Computed properties of Fr2KSbH2F4 (I4/mmm)

This crystal was modelled from Fr2RbBiF6 (Fm-3m; itself a constructed crystal) by replacing 33.3% of the F by H in an ordered pattern, then replacing Rb by K, then replacing Bi by Sb.

How was it computed?
We optimised the atoms and lattice with plane-wave r2SCAN in our DFT code, keeping the symmetry. For comparison we relaxed it with the hybrid HSE06 (our DFT code) and PBEsol (our DFT code).

Computing times, on virtual CPUs of a shared Intel Xeon server
Method | k-points | One run
r2SCAN (our DFT code) | 5×5×5 | 81 s on 1 CPU
PBEsol (our DFT code) | 5×5×5 | 60 s on 1 CPU
r2SCAN+D4 (our DFT code) | 5×5×5 | 69 s on 1 CPU
MS-PBEl (VASP) | 5×5×5 | not given
DD-r2SCANH+SOC (our DFT code) | 3×3×3 | 8.4 min on 4 CPUs
HSE06 (our DFT code) | 3×3×3 | 1.9 min on 1 CPU
One run is the wall time to compute the 10-atom cell from scratch, at fixed geometry with those k-points, plus any analysis of its bands, orbitals and charges, which differs between methods. One run of DD-r2SCANH+SOC (our DFT code) leaves out the run for its permittivity. Semilocal runs correct the energies, forces and stresses of HSE06 (our DFT code) for a coarse k-mesh, and a single run's time leaves them out.

Spin-orbit coupling is left out of the properties listed below, though the crystal holds Sb. The HSE06 k-mesh is coarse, which can put its gap about 0.05 eV off.

Where are the atoms?
{"space_group": "I4/mmm (No. 139)", "abc_angstrom": [6.757, 6.757, 9.553], "angles": [90, 90, 90], "sites": [["F", "8h", 0.2689, 0.2689, 0], ["H", "4e", 0, 0, 0.2757], ["K", "2a", 0, 0, 0], ["Sb", "2b", 0, 0, 0.5], ["Fr", "4d", 0, 0.5, 0.25]]}

What does the calculation predict?
Band gap (eV): r2SCAN gives 2.24, HSE06 gives 2.75, PBEsol gives 1.76
Formation energy (eV/atom): r2SCAN gives −1.815, HSE06 gives −1.693, PBEsol gives −1.687
Volume per atom (Å³): r2SCAN gives 21.81, HSE06 gives 22.39, PBEsol gives 21.40
Bulk modulus (GPa): HSE06 gives 24
Harmonic-mean electron mass (m_e): r2SCAN gives 0.735, HSE06 gives 0.696, PBEsol gives 0.692
Harmonic-mean hole mass (m_e): r2SCAN gives 1.05, HSE06 gives 1.08, PBEsol gives 0.90

In r2SCAN the gap is indirect; the valence edge is mainly H s and Sb s. The hybrid DD-r2SCANH+SOC in our DFT code disagrees on the band gap, giving 4.01 eV.

What is known of its stability?
At 0 K, r2SCAN finds it unstable, with imaginary vibration at the zone centre (down to 140i cm⁻¹).